Relaxed point defects in Hf3Lu4O12 (P-1)

Each is one defect in a periodic cell, named by the atoms that it adds and removes. Nearby atoms may have rearranged, and its site needn't be the most stable one. Unless it was free, the lattice is the bulk crystal's, which may come from another functional.

O in place of one Lu atom (Hf12Lu15O49, charge +1, atomic moments summing to 1.7 μB), loosely relaxed in r2SCAN:
76
Lattice="-7.2556 -1.2633 6.0562 -7.2407 6.3341 -0.0021 -3.1937 -3.9072 -12.0841" pbc="T T T"
Hf -5.802 -1.949 -11.449
O -9.699 2.245 -9.711
O -6.622 -2.47 -9.587
O -8.117 -0.201 -8.543
O -11.992 1.654 -8.504
Lu -5.845 -0.767 -8.273
Lu -11.841 -0.817 -8.181
O -4.091 -2.545 -8.037
O -10.02 -2.045 -7.945
O -11.334 2.504 -7.595
Lu -9.668 -4.061 -7.229
O -7.392 -4.172 -7.121
O -8.166 2.205 -7.107
Hf -8.893 -0.762 -6.636
O -4.422 0.059 -6.638
O -12.979 -1.485 -6.466
O -6.785 -1.41 -6.46
O -10.686 0.034 -6.472
O -11.263 -4.133 -5.583
O -8.934 -2.568 -5.6
O -9.827 4.005 -5.574
Hf -6.813 -3.168 -5.387
Hf -7.834 3.284 -5.372
O -12.363 2.164 -5.316
O -14.449 0.186 -4.996
O -8.26 0.189 -4.927
Lu -12.16 0.074 -4.829
Lu -6.012 0.106 -4.844
O -5.619 -1.899 -4.151
O -11.876 -2.018 -4.059
Lu -9.967 -3.186 -3.855
Lu -10.986 3.19 -3.911
O -4.541 1.044 -3.462
O -14.817 2.634 -3.503
O -8.552 2.61 -3.532
O -10.783 1.006 -3.379
Hf -15.096 0.57 -3.116
Hf -8.852 0.542 -3.004
Hf -2.596 0.618 -2.955
O -13.157 0.121 -2.6
O -6.904 0.091 -2.568
O -9.252 -1.544 -2.479
O -2.855 -1.437 -2.507
Lu -6.621 -2.084 -2.192
Lu -7.677 4.295 -2.223
O -11.995 3.093 -1.883
O -5.762 3.123 -1.91
Lu -11.706 1.03 -1.225
Lu -5.469 1.074 -1.201
O -9.452 0.793 -1.021
O -3.219 0.903 -1.038
Hf -10.823 4.327 -0.631
Hf -9.76 -1.829 -0.486
O -5.364 -1.051 -0.456
O -8.759 3.642 -0.46
O -7.727 -2.536 -0.389
O -10.902 2.54 0.429
O -4.684 2.614 0.42
O -13.303 0.982 0.48
O -7.013 1.044 0.518
Hf -8.863 1.886 0.67
O -9.195 -0.797 1.11
Lu -7.928 5.22 1.057
Lu -6.961 -1.09 1.213
O -10.173 5.298 1.156
O -13.854 3.186 1.896
O -7.702 3.237 1.915
Lu -11.971 1.967 2.216
Lu -5.795 2.052 2.199
O -5.578 -0.168 2.62
O -9.583 1.417 2.592
Hf -3.708 -0.578 3.007
O -7.895 -1.11 3.443
O -11.024 3.708 3.54
Hf -11.832 3.101 5.402
O -13.658 4.028 5.493

O in place of one Lu atom (Hf12Lu15O49, charge -1), loosely relaxed in r2SCAN:
76
Lattice="-7.2556 -1.2633 6.0562 -7.2407 6.3341 -0.0021 -3.1937 -3.9072 -12.0841" pbc="T T T"
O -4.149 -2.994 -11.859
Hf -5.836 -2.093 -11.493
O -6.527 -2.49 -9.545
O -9.742 1.965 -9.395
Hf -6.837 -4.53 -9.03
O -12.142 1.351 -8.632
O -8.058 -0.293 -8.473
Lu -11.923 -0.839 -8.218
Lu -5.845 -0.784 -8.218
O -3.825 -1.945 -8.124
O -10.075 -2.036 -7.904
Lu -10.617 2.243 -7.325
Lu -9.687 -4.055 -7.156
O -7.397 -4.221 -7.1
O -8.375 2.197 -7.116
Hf -8.854 -0.87 -6.582
O -4.413 0.155 -6.576
O -10.643 0.168 -6.533
O -12.95 -1.502 -6.363
O -6.751 -1.419 -6.413
O -9.982 3.838 -5.737
O -8.865 -2.609 -5.614
O -12.259 2.199 -5.542
Hf -6.879 -3.217 -5.356
Hf -7.819 3.188 -5.426
O -14.451 0.237 -4.974
O -8.257 0.279 -4.967
Lu -12.2 0.129 -4.838
Lu -5.991 0.117 -4.84
O -11.778 -2.072 -4.071
O -5.631 -1.91 -4.148
Lu -11.011 3.236 -3.863
O -8.598 2.694 -3.561
O -10.819 -3.07 -3.518
O -4.535 1.072 -3.508
O -10.791 1.041 -3.44
O -14.577 2.538 -3.44
Hf -15.073 0.621 -3.014
Hf -8.842 0.589 -3.009
O -6.864 0.204 -2.657
O -13.091 0.053 -2.64
O -2.896 -1.419 -2.534
O -8.991 -1.331 -2.333
Lu -6.727 -2.03 -2.206
Lu -7.694 4.337 -2.206
O -12.024 3.111 -1.87
O -5.831 3.121 -1.879
Lu -11.709 1.066 -1.216
Lu -5.527 1.091 -1.189
O -3.323 0.933 -1.121
O -9.467 1.054 -1.084
Hf -9.808 -1.937 -0.62
Hf -10.87 4.387 -0.63
O -5.457 -1.044 -0.496
O -6.406 5.287 -0.485
O -7.761 -2.644 -0.374
O -8.801 3.769 -0.422
O -13.272 1.003 0.492
O -7.072 1.024 0.506
O -10.932 2.64 0.479
O -4.716 2.588 0.455
Hf -8.867 1.992 0.644
O -9.258 -0.933 1.053
O -10.303 5.46 1.065
Lu -6.998 -1.11 1.231
Lu -7.991 5.298 1.225
O -13.87 3.18 1.906
O -7.691 3.203 1.894
Lu -12.018 1.984 2.23
Lu -5.815 2.025 2.249
O -9.588 1.409 2.54
O -5.58 -0.158 2.616
Hf -9.868 -0.64 3.025
O -7.913 -1.096 3.416
O -11.119 3.625 3.583
Hf -11.876 3.09 5.463

O in place of one Lu atom (Hf12Lu15O49, charge -3), loosely relaxed in r2SCAN:
76
Lattice="-7.2556 -1.2633 6.0562 -7.2407 6.3341 -0.0021 -3.1937 -3.9072 -12.0841" pbc="T T T"
O -4.125 -2.964 -11.784
Hf -5.78 -1.944 -11.456
O -6.605 -2.523 -9.599
O -9.71 1.758 -9.442
O -12.152 1.348 -8.661
O -8.028 -0.312 -8.523
O -2.991 -2.172 -8.351
Lu -11.882 -0.823 -8.285
Lu -5.81 -0.743 -8.348
O -10.054 -2.031 -7.957
O -4.282 -2.143 -7.568
Lu -10.604 2.217 -7.344
O -7.421 -4.257 -7.112
Lu -9.708 -4.033 -7.144
O -8.335 2.132 -7.126
O -13.011 -1.462 -6.573
Hf -8.817 -0.835 -6.634
O -10.636 0.127 -6.554
O -6.724 -1.393 -6.455
O -8.849 -2.571 -5.662
O -9.858 3.726 -5.615
O -12.262 2.207 -5.546
Hf -6.845 -3.186 -5.413
Hf -7.808 3.156 -5.437
O -14.445 0.209 -4.995
O -8.225 0.296 -4.997
Lu -12.203 0.072 -4.856
Lu -5.959 0.122 -4.894
O -12.089 -1.933 -4.187
O -5.608 -1.898 -4.169
Lu -11.029 3.201 -3.877
O -10.761 1.028 -3.477
O -4.522 1.081 -3.518
O -14.618 2.575 -3.506
O -8.504 2.673 -3.518
Hf -15.067 0.641 -3.044
Hf -8.803 0.618 -3.022
O -6.815 0.214 -2.703
O -2.89 -1.435 -2.569
O -13.103 0.154 -2.617
O -8.937 -1.237 -2.254
Lu -6.748 -2.006 -2.236
Lu -7.675 4.345 -2.233
O -12.037 3.122 -1.884
O -5.818 3.127 -1.907
Lu -11.672 1.076 -1.236
Lu -5.466 1.096 -1.228
O -3.273 0.918 -1.135
O -9.427 1.175 -1.141
Hf -9.887 -2.107 -0.694
Hf -10.868 4.394 -0.662
O -11.614 -1.025 -0.548
O -5.459 -1.037 -0.531
O -8.79 3.806 -0.451
O -6.416 5.306 -0.526
O -7.741 -2.705 -0.423
O -10.92 2.639 0.446
O -4.701 2.615 0.412
O -13.228 1.003 0.481
O -7.059 1.016 0.46
Hf -8.842 2.013 0.601
O -9.268 -1.04 1.029
O -10.32 5.357 1.069
Lu -7.029 -1.123 1.171
Lu -7.996 5.297 1.196
O -7.666 3.192 1.83
O -13.857 3.191 1.877
Lu -12.01 1.985 2.193
Lu -5.776 2.009 2.206
O -9.567 1.399 2.48
O -5.603 -0.179 2.576
Hf -9.857 -0.655 2.991
Hf -3.662 -0.63 3.015
O -7.911 -1.083 3.411
O -11.168 3.646 3.493
Hf -11.862 3.122 5.411

O in place of one Lu atom (Hf12Lu15O49, charge -5), loosely relaxed in r2SCAN:
76
Lattice="-7.2556 -1.2633 6.0562 -7.2407 6.3341 -0.0021 -3.1937 -3.9072 -12.0841" pbc="T T T"
O -4.148 -2.947 -11.805
Hf -5.797 -1.856 -11.521
O -6.655 -2.46 -9.79
O -9.739 2.051 -9.464
Hf -6.747 -4.415 -8.883
O -12.065 1.224 -8.762
O -8.132 -0.261 -8.548
Lu -5.521 -1.014 -8.282
Lu -11.844 -0.85 -8.284
O -10.047 -2.03 -7.951
O -3.558 -1.894 -7.961
O -5.835 -3.114 -7.536
Lu -10.793 2.384 -7.391
Lu -9.701 -4.044 -7.11
O -8.434 2.207 -7.128
O -14.815 1.586 -6.919
Hf -8.819 -0.723 -6.683
O -13.021 -1.369 -6.582
O -10.647 0.189 -6.568
O -6.743 -1.078 -6.419
O -8.686 -2.546 -5.809
Hf -6.676 -3.063 -5.648
O -9.858 3.86 -5.561
O -12.161 2.179 -5.403
Hf -7.853 3.161 -5.447
O -8.268 0.418 -4.981
O -14.46 0.006 -4.866
Lu -5.961 0.206 -4.869
Lu -12.234 0.07 -4.794
O -12.013 -1.939 -4.222
O -5.547 -1.852 -4.234
Lu -10.979 3.196 -3.836
O -14.479 2.53 -3.602
O -4.483 1.144 -3.514
O -8.556 2.689 -3.5
O -10.759 0.992 -3.388
Hf -15.063 0.648 -3.039
Hf -8.789 0.602 -3.016
O -6.79 0.228 -2.704
O -2.878 -1.394 -2.526
O -13.108 0.063 -2.533
O -8.868 -1.312 -2.382
Lu -6.702 -2.062 -2.311
Lu -7.694 4.353 -2.221
O -12.009 3.122 -1.871
O -5.828 3.168 -1.941
Lu -11.683 1.041 -1.23
O -3.251 0.959 -1.153
Lu -5.434 1.151 -1.226
O -9.395 1.059 -1.097
Hf -9.761 -2.017 -0.701
Hf -10.851 4.399 -0.593
O -11.529 -1.03 -0.459
O -5.432 -1.014 -0.534
O -8.812 3.749 -0.468
O -6.525 5.257 -0.502
O -7.689 -2.693 -0.449
O -4.724 2.661 0.329
O -10.901 2.606 0.44
O -13.252 1.044 0.472
O -7.013 1.014 0.464
Hf -8.81 1.983 0.617
O -9.155 -0.957 1.061
O -10.327 5.334 1.129
Lu -6.931 -1.09 1.219
Lu -8.01 5.306 1.212
O -7.621 3.197 1.796
O -13.888 3.2 1.877
Lu -12.005 2.051 2.202
Lu -5.703 2.053 2.185
O -9.519 1.407 2.492
O -5.531 -0.14 2.685
Hf -9.826 -0.639 2.99
O -7.883 -1.072 3.426
O -11.141 3.667 3.432
Hf -11.873 3.296 5.375

O in place of one Lu atom (Hf12Lu15O49, charge +2, atomic moments summing to 2.6 μB), loosely relaxed in r2SCAN:
76
Lattice="-7.2556 -1.2633 6.0562 -7.2407 6.3341 -0.0021 -3.1937 -3.9072 -12.0841" pbc="T T T"
Hf -5.803 -1.947 -11.455
O -9.713 2.24 -9.7
O -6.614 -2.466 -9.593
O -8.098 -0.22 -8.527
O -12.013 1.645 -8.51
Lu -5.82 -0.777 -8.273
Lu -11.932 -0.821 -8.244
O -4.102 -2.578 -8.055
O -10.07 -1.98 -7.878
O -11.325 2.487 -7.637
Lu -9.678 -4.058 -7.223
O -7.391 -4.183 -7.124
O -8.184 2.191 -7.087
Hf -8.793 -0.787 -6.62
O -4.422 0.049 -6.636
O -12.974 -1.459 -6.451
O -6.782 -1.429 -6.464
O -10.71 0 -6.464
O -11.256 -4.124 -5.582
O -8.898 -2.579 -5.596
O -9.825 4.018 -5.583
Hf -6.793 -3.213 -5.383
Hf -7.83 3.29 -5.374
O -12.318 2.129 -5.336
O -14.469 0.21 -4.979
O -8.268 0.194 -4.938
Lu -12.216 0.058 -4.769
Lu -5.989 0.097 -4.83
O -5.616 -1.926 -4.171
O -11.865 -2.02 -4.057
Lu -9.954 -3.184 -3.859
Lu -10.966 3.183 -3.914
O -4.538 1.055 -3.469
O -14.812 2.622 -3.498
O -8.559 2.609 -3.535
O -10.781 0.989 -3.381
Hf -15.11 0.573 -3.101
Hf -8.853 0.537 -2.994
Hf -2.595 0.611 -2.956
O -13.152 0.109 -2.609
O -6.893 0.089 -2.591
O -9.243 -1.548 -2.484
O -2.858 -1.43 -2.508
Lu -6.613 -2.083 -2.195
Lu -7.68 4.294 -2.228
O -11.991 3.086 -1.888
O -5.753 3.132 -1.901
Lu -11.705 1.024 -1.225
Lu -5.469 1.074 -1.201
O -9.445 0.778 -1.023
O -3.22 0.932 -1.045
Hf -10.827 4.32 -0.634
Hf -9.745 -1.811 -0.483
O -5.356 -1.044 -0.456
O -8.761 3.635 -0.464
O -7.719 -2.516 -0.388
O -10.904 2.528 0.424
O -4.686 2.632 0.436
O -13.315 0.968 0.469
O -7.006 1.053 0.514
Hf -8.864 1.878 0.654
Lu -7.937 5.226 1.047
O -9.183 -0.777 1.116
Lu -6.951 -1.081 1.212
O -10.182 5.299 1.155
O -13.847 3.188 1.896
O -7.707 3.241 1.915
Lu -11.969 1.975 2.217
Lu -5.809 2.084 2.195
O -5.602 -0.113 2.648
O -9.592 1.43 2.589
Hf -3.722 -0.557 2.994
O -7.895 -1.101 3.451
O -11.027 3.711 3.54
Hf -11.846 3.115 5.406
O -13.666 4.041 5.49

O in place of one Lu atom (Hf12Lu15O49, charge -2, atomic moments summing to 0.9 μB), loosely relaxed in r2SCAN:
76
Lattice="-7.2556 -1.2633 6.0562 -7.2407 6.3341 -0.0021 -3.1937 -3.9072 -12.0841" pbc="T T T"
O -4.136 -2.954 -11.779
Hf -5.783 -1.93 -11.446
O -6.606 -2.514 -9.585
O -9.756 1.9 -9.401
O -12.148 1.357 -8.632
O -8.059 -0.283 -8.528
Lu -11.896 -0.828 -8.272
Lu -5.839 -0.728 -8.348
O -10.053 -2.032 -7.942
O -4.128 -2.095 -7.821
Lu -10.595 2.184 -7.288
O -7.426 -4.274 -7.1
Lu -9.713 -4.043 -7.141
O -8.348 2.144 -7.118
O -13.02 -1.443 -6.551
Hf -8.821 -0.853 -6.626
O -6.724 -1.417 -6.47
O -10.631 0.13 -6.542
O -9.881 3.755 -5.668
O -8.846 -2.582 -5.644
O -12.246 2.228 -5.578
Hf -6.854 -3.202 -5.415
Hf -7.794 3.157 -5.439
O -14.469 0.207 -4.972
O -8.224 0.274 -4.991
Lu -12.22 0.087 -4.863
Lu -5.965 0.113 -4.89
O -12.094 -1.917 -4.179
O -5.611 -1.904 -4.172
Lu -11.021 3.211 -3.88
O -10.772 1.028 -3.471
O -4.529 1.068 -3.513
O -14.605 2.567 -3.5
O -8.533 2.664 -3.544
Hf -15.065 0.65 -3.034
Hf -8.818 0.611 -3.037
O -6.845 0.184 -2.676
O -2.89 -1.435 -2.566
O -13.116 0.159 -2.602
O -10.183 -3.406 -2.521
O -8.994 -1.307 -2.298
Lu -6.717 -2.028 -2.23
Lu -7.679 4.342 -2.226
O -12.025 3.109 -1.889
O -5.82 3.123 -1.905
Lu -11.667 1.065 -1.223
Lu -5.473 1.092 -1.213
O -3.276 0.926 -1.129
O -9.415 1.112 -1.13
Hf -10.864 4.385 -0.652
Hf -9.819 -2.044 -0.619
O -11.618 -1.089 -0.563
O -5.449 -1.045 -0.522
O -8.795 3.789 -0.451
O -6.429 5.3 -0.513
O -7.735 -2.688 -0.415
O -10.915 2.616 0.435
O -4.703 2.619 0.415
O -13.232 0.991 0.479
O -7.055 1.018 0.477
Hf -8.837 2.008 0.608
O -9.261 -1.017 1.032
O -10.316 5.344 1.082
Lu -7.002 -1.114 1.192
Lu -8.019 5.31 1.197
O -7.667 3.21 1.842
O -13.864 3.18 1.876
Lu -12.003 1.983 2.197
Lu -5.777 2.008 2.207
O -9.567 1.399 2.486
O -5.599 -0.177 2.599
Hf -9.862 -0.646 3.029
Hf -3.659 -0.633 3.027
O -7.913 -1.091 3.407
O -11.165 3.643 3.496
Hf -11.873 3.126 5.413

O in place of one Lu atom (Hf12Lu15O49, charge -4, atomic moments summing to 0.9 μB), loosely relaxed in r2SCAN:
76
Lattice="-7.2556 -1.2633 6.0562 -7.2407 6.3341 -0.0021 -3.1937 -3.9072 -12.0841" pbc="T T T"
O -4.151 -2.942 -11.796
Hf -5.811 -1.865 -11.522
O -6.653 -2.45 -9.754
O -9.731 2.069 -9.47
Hf -6.747 -4.428 -8.89
O -12.054 1.241 -8.759
O -8.146 -0.244 -8.55
Lu -5.514 -0.98 -8.268
Lu -11.851 -0.847 -8.289
O -3.552 -1.895 -7.986
O -10.051 -2.024 -7.947
O -5.809 -3.103 -7.52
Lu -10.754 2.374 -7.393
Lu -9.708 -4.043 -7.114
O -8.431 2.203 -7.135
O -14.808 1.6 -6.923
Hf -8.834 -0.729 -6.68
O -13.01 -1.377 -6.569
O -10.651 0.198 -6.567
O -6.753 -1.09 -6.433
O -8.699 -2.547 -5.795
Hf -6.705 -3.064 -5.631
O -9.875 3.85 -5.592
O -12.182 2.169 -5.418
Hf -7.845 3.16 -5.447
O -8.265 0.405 -4.987
O -14.446 0.006 -4.867
Lu -5.961 0.202 -4.865
Lu -12.22 0.063 -4.8
O -12.012 -1.943 -4.211
O -5.56 -1.862 -4.242
Lu -10.977 3.203 -3.838
O -14.479 2.517 -3.598
O -4.488 1.138 -3.516
O -8.561 2.691 -3.51
O -10.763 0.999 -3.399
Hf -15.039 0.622 -3.034
Hf -8.792 0.605 -3.023
O -6.797 0.228 -2.702
O -2.882 -1.399 -2.533
O -13.099 0.055 -2.531
O -8.872 -1.323 -2.388
Lu -6.693 -2.046 -2.301
Lu -7.69 4.354 -2.221
O -12.011 3.12 -1.878
O -5.818 3.176 -1.934
Lu -11.676 1.046 -1.224
Lu -5.439 1.151 -1.226
O -9.398 1.05 -1.099
O -3.25 0.957 -1.148
Hf -9.748 -2.003 -0.693
Hf -10.853 4.401 -0.6
O -11.538 -1.047 -0.469
O -5.435 -1.014 -0.535
O -8.812 3.757 -0.465
O -6.518 5.264 -0.498
O -7.692 -2.692 -0.449
O -4.719 2.652 0.341
O -10.904 2.608 0.435
O -13.252 1.038 0.468
O -7.014 1.016 0.47
Hf -8.812 1.986 0.614
O -9.159 -0.961 1.059
O -10.328 5.345 1.13
Lu -6.93 -1.09 1.224
Lu -8.019 5.306 1.199
O -7.625 3.204 1.801
O -13.886 3.195 1.875
Lu -12.003 2.048 2.204
Lu -5.72 2.052 2.187
O -9.522 1.408 2.488
O -5.527 -0.138 2.69
Hf -9.828 -0.639 2.991
O -7.882 -1.071 3.425
O -11.126 3.669 3.437
Hf -11.87 3.293 5.377

O in place of one Hf atom (Hf11Lu16O49, charge +2, atomic moments summing to 3.5 μB), loosely relaxed in r2SCAN:
76
Lattice="-7.2556 -1.2633 6.0562 -7.2407 6.3341 -0.0021 -3.1937 -3.9072 -12.0841" pbc="T T T"
Hf -5.8 -1.942 -11.454
O -6.579 -2.47 -9.584
O -9.77 2.327 -9.472
Hf -14.059 1.791 -9.054
O -12.112 1.348 -8.659
O -8.088 -0.262 -8.584
Lu -11.902 -0.833 -8.256
Lu -5.822 -0.824 -8.319
O -4.04 -2.105 -7.978
O -10.019 -1.993 -7.924
Lu -9.679 -4.038 -7.254
O -8.426 2.032 -7.162
Lu -10.665 2.254 -7.244
O -7.42 -4.132 -7.122
Hf -8.829 -0.703 -6.66
O -13.008 -1.47 -6.498
O -10.666 0.148 -6.524
O -6.724 -1.287 -6.404
O -11.252 -4.101 -5.582
O -8.883 -2.475 -5.61
O -9.844 3.525 -5.587
O -12.266 2.232 -5.535
Hf -6.813 -3.138 -5.42
Hf -7.857 2.844 -5.357
O -14.468 0.164 -4.97
O -8.231 0.501 -5
Lu -12.218 0.093 -4.845
Lu -6.04 0.107 -4.68
O -11.901 -1.955 -4.145
O -5.645 -1.936 -4.101
Lu -9.959 -3.058 -3.794
Lu -11.004 3.218 -3.822
O -14.757 2.564 -3.56
O -10.828 1.035 -3.414
O -4.567 1.065 -3.376
O -8.566 2.622 -3.417
Hf -15.076 0.56 -3.058
Hf -8.897 0.508 -2.956
Hf -2.668 0.638 -2.892
O -8.979 -1.48 -2.737
O -6.901 0.141 -2.6
O -2.917 -1.412 -2.549
O -13.128 0.086 -2.53
Lu -6.82 -2.073 -2.197
Lu -7.719 4.319 -2.23
O -12.05 3.116 -1.889
O -5.843 3.135 -1.929
Lu -11.689 1.123 -1.214
Lu -5.532 1.087 -1.187
O -9.466 1.02 -1.063
O -3.244 0.872 -1.034
Hf -10.872 4.437 -0.619
O -5.487 -1.057 -0.496
O -8.805 3.807 -0.451
O -14.835 3.414 -0.272
O -11.37 -1.077 -0.239
O -10.122 -1.585 -0.092
O -4.72 2.584 0.396
O -10.944 2.664 0.434
O -13.174 0.881 0.498
O -7.104 0.989 0.508
Hf -8.861 2.032 0.6
O -9.445 -1.006 0.937
O -10.263 5.424 1.073
Lu -6.977 -1.129 1.187
Lu -7.999 5.29 1.196
O -13.902 3.101 1.815
O -7.66 3.225 1.86
Lu -11.975 1.965 2.203
Lu -5.806 1.996 2.196
O -9.594 1.367 2.469
O -5.583 -0.209 2.588
O -7.945 -1.093 3.303
O -11.151 3.656 3.526
Hf -11.895 3.102 5.412
O -13.689 4.066 5.511

O in place of one Hf atom (Hf11Lu16O49, charge -2), loosely relaxed in r2SCAN:
76
Lattice="-7.2556 -1.2633 6.0562 -7.2407 6.3341 -0.0021 -3.1937 -3.9072 -12.0841" pbc="T T T"
Hf -5.803 -1.933 -11.448
O -6.585 -2.476 -9.581
O -9.729 2.238 -9.523
Hf -7.802 1.774 -9.081
O -12.116 1.321 -8.677
O -8.131 -0.27 -8.581
Lu -5.642 -0.898 -8.268
Lu -11.888 -0.827 -8.258
O -4 -2.163 -8.072
O -10.042 -2.032 -7.934
Lu -9.685 -4.062 -7.25
O -8.344 2.098 -7.186
Lu -10.634 2.34 -7.239
O -7.432 -4.166 -7.126
Hf -8.83 -0.741 -6.66
O -13.011 -1.47 -6.517
O -6.751 -1.342 -6.454
O -10.661 0.141 -6.54
O -11.277 -4.141 -5.574
O -8.913 -2.533 -5.631
O -12.324 2.215 -5.554
O -9.839 3.388 -5.543
Hf -6.837 -3.148 -5.41
Hf -7.863 3.136 -5.449
O -14.441 0.165 -4.976
O -8.238 0.378 -5.028
Lu -12.205 0.103 -4.844
Lu -6.033 0.143 -4.752
O -11.882 -1.943 -4.197
O -5.677 -1.914 -4.141
Lu -11.041 3.248 -3.864
Lu -9.991 -3.107 -3.736
O -14.757 2.548 -3.554
O -10.817 1.064 -3.444
O -4.58 1.077 -3.375
O -8.443 2.629 -3.437
Hf -8.862 0.568 -3.029
O -8.963 -1.432 -2.878
Hf -2.654 0.64 -2.938
O -6.895 0.168 -2.584
O -2.921 -1.413 -2.53
O -13.09 0.041 -2.549
Lu -6.867 -2.06 -2.204
Lu -7.695 4.295 -2.229
O -5.818 3.121 -1.854
O -12.061 3.109 -1.843
Lu -11.676 1.092 -1.214
Lu -5.505 1.079 -1.181
O -9.441 1.063 -1.121
O -3.234 0.931 -1.043
Hf -10.894 4.358 -0.636
O -5.433 -1.025 -0.476
O -6.423 5.323 -0.508
O -7.639 -2.735 -0.358
O -8.803 3.758 -0.428
O -11.527 -0.963 -0.21
O -10.28 -1.658 0.148
O -4.698 2.598 0.442
O -13.223 0.962 0.502
O -7.075 0.988 0.505
O -10.918 2.611 0.479
Hf -8.868 1.958 0.612
O -9.426 -0.793 1.016
Lu -7.039 -1.194 1.125
O -10.285 5.392 1.07
Lu -8.017 5.253 1.211
O -13.853 3.183 1.94
O -7.652 3.193 1.856
Lu -12.057 1.984 2.21
Lu -5.796 1.965 2.207
O -9.565 1.389 2.539
O -5.589 -0.222 2.586
Hf -10.871 5.692 3.018
O -7.954 -1.088 3.377
O -11.164 3.66 3.536
Hf -11.886 3.1 5.422

O in place of one Hf atom (Hf11Lu16O49, charge -4), loosely relaxed in r2SCAN:
76
Lattice="-7.2556 -1.2633 6.0562 -7.2407 6.3341 -0.0021 -3.1937 -3.9072 -12.0841" pbc="T T T"
O -4.024 -2.918 -11.564
Hf -5.789 -1.924 -11.429
O -6.605 -2.481 -9.587
O -9.736 2.179 -9.522
Hf -7.815 1.778 -9.056
Hf -6.816 -4.532 -9.044
O -12.124 1.271 -8.658
O -8.16 -0.25 -8.518
O -4.118 -2.382 -8.16
Lu -5.55 -0.859 -8.183
Lu -11.885 -0.841 -8.212
O -10.044 -2.076 -7.899
Lu -9.693 -4.108 -7.192
O -8.338 2.204 -7.172
Lu -10.625 2.3 -7.178
O -7.433 -4.194 -7.102
Hf -8.839 -0.822 -6.617
O -6.812 -1.45 -6.458
O -13.001 -1.413 -6.451
O -10.643 0.12 -6.501
O -4.601 0.15 -6.373
O -8.941 -2.608 -5.586
O -9.868 3.522 -5.552
O -12.311 2.193 -5.532
Hf -6.846 -3.202 -5.379
Hf -7.863 3.228 -5.433
O -14.461 0.232 -4.975
O -8.235 0.349 -5.041
Lu -12.22 0.093 -4.795
Lu -6.045 0.131 -4.764
O -11.855 -1.954 -4.177
O -5.673 -1.939 -4.138
Lu -11.016 3.235 -3.84
Lu -10.002 -3.146 -3.682
O -10.775 1.062 -3.474
O -14.764 2.544 -3.508
O -8.463 2.639 -3.467
O -4.543 1.033 -3.425
Hf -8.846 0.552 -3.013
O -8.874 -1.454 -2.943
O -13.113 0.101 -2.624
O -6.859 0.182 -2.584
O -2.922 -1.418 -2.519
Lu -6.813 -2.053 -2.19
Lu -7.699 4.259 -2.174
O -12.038 3.04 -1.832
O -5.798 3.103 -1.836
O -10.898 -1.115 -1.458
Lu -11.638 0.964 -1.188
Lu -5.419 1.063 -1.191
O -3.166 1.036 -1.074
O -9.354 1.144 -1.15
Hf -10.851 4.25 -0.626
O -5.372 -1.045 -0.504
O -8.801 3.735 -0.388
O -6.422 5.281 -0.444
O -7.63 -2.656 -0.341
O -6.909 1.059 0.474
O -10.887 2.506 0.497
O -4.661 2.634 0.477
O -13.267 1.001 0.577
Hf -8.848 1.727 0.722
Lu -7.004 -1.128 1.146
O -10.315 5.348 1.087
O -9.047 -0.359 1.179
Lu -8.047 5.179 1.23
O -7.677 3.112 1.903
O -13.864 3.22 1.975
Lu -12.051 1.978 2.236
Lu -5.762 1.975 2.231
O -5.595 -0.205 2.634
O -9.707 1.504 2.718
Hf -9.834 -0.595 3.034
O -7.944 -1.153 3.541
O -11.223 3.701 3.566
Hf -11.877 3.112 5.442

O in place of one Hf atom (Hf11Lu16O49, charge -6), loosely relaxed in r2SCAN:
76
Lattice="-7.2556 -1.2633 6.0562 -7.2407 6.3341 -0.0021 -3.1937 -3.9072 -12.0841" pbc="T T T"
Hf -5.787 -2.029 -11.475
O -6.495 -2.564 -9.643
O -9.903 2.401 -9.424
O -12.157 1.28 -8.631
O -8.071 -0.608 -8.455
Lu -11.965 -0.876 -8.263
Lu -5.788 -0.86 -8.285
O -10.277 -2.183 -8.086
O -3.878 -2.003 -7.882
Lu -9.664 -4.037 -7.269
O -7.427 -3.95 -7.306
Lu -10.614 2.241 -7.328
O -13.083 -1.588 -6.564
Hf -8.844 -0.617 -6.616
O -10.782 0.012 -6.605
O -8.651 1.587 -6.623
O -4.526 0.202 -6.456
O -6.717 -1.412 -6.361
O -9.037 -2.531 -5.78
Hf -7.709 3.202 -5.784
O -11.257 -4.193 -5.662
O -9.773 3.836 -5.727
O -12.171 2.256 -5.595
Hf -6.796 -3.24 -5.451
O -14.337 0.568 -5.421
O -6.031 2.094 -5.277
Lu -12.299 0.07 -4.82
O -8.235 -0.101 -4.738
Lu -6.03 -0.015 -4.717
O -11.906 -2.043 -4.268
O -5.431 -1.988 -4.117
Lu -10.809 3.169 -3.936
Lu -9.927 -3.114 -3.847
O -7.701 -3.281 -3.712
O -10.747 1.034 -3.604
O -8.55 2.578 -3.469
O -4.575 0.983 -3.324
Hf -8.888 0.567 -2.967
O -12.969 -0.11 -2.763
O -2.747 -1.41 -2.571
O -9.485 -1.369 -2.52
O -6.941 0.028 -2.479
Lu -7.696 4.271 -2.314
Lu -6.515 -2.323 -2.182
O -11.669 3.102 -1.936
O -5.86 3.059 -1.909
Lu -12.038 1.016 -1.26
O -13.903 2.065 -1.33
Lu -5.511 1.019 -1.195
O -3.256 0.808 -1.046
O -9.591 0.889 -1.014
Hf -9.987 -1.937 -0.657
Hf -10.758 4.398 -0.666
O -7.922 -2.302 -0.49
O -5.357 -1.11 -0.46
O -8.764 3.635 -0.522
O -6.45 5.278 -0.541
O -7.127 0.997 0.446
O -4.73 2.599 0.464
O -10.947 2.719 0.546
Hf -8.948 1.937 0.588
O -10.125 5.396 1.045
O -9.382 -0.948 1.121
Lu -7.095 -1.118 1.152
Lu -7.885 5.281 1.263
O -13.91 3.177 1.783
O -7.7 3.191 1.838
Lu -12.064 1.917 2.225
Lu -5.833 1.99 2.249
O -5.558 -0.214 2.464
O -9.685 1.397 2.503
Hf -9.858 -0.656 3.041
Hf -10.869 5.687 2.965
O -7.884 -1.097 3.376
O -11.243 3.673 3.541
Hf -11.873 3.111 5.456
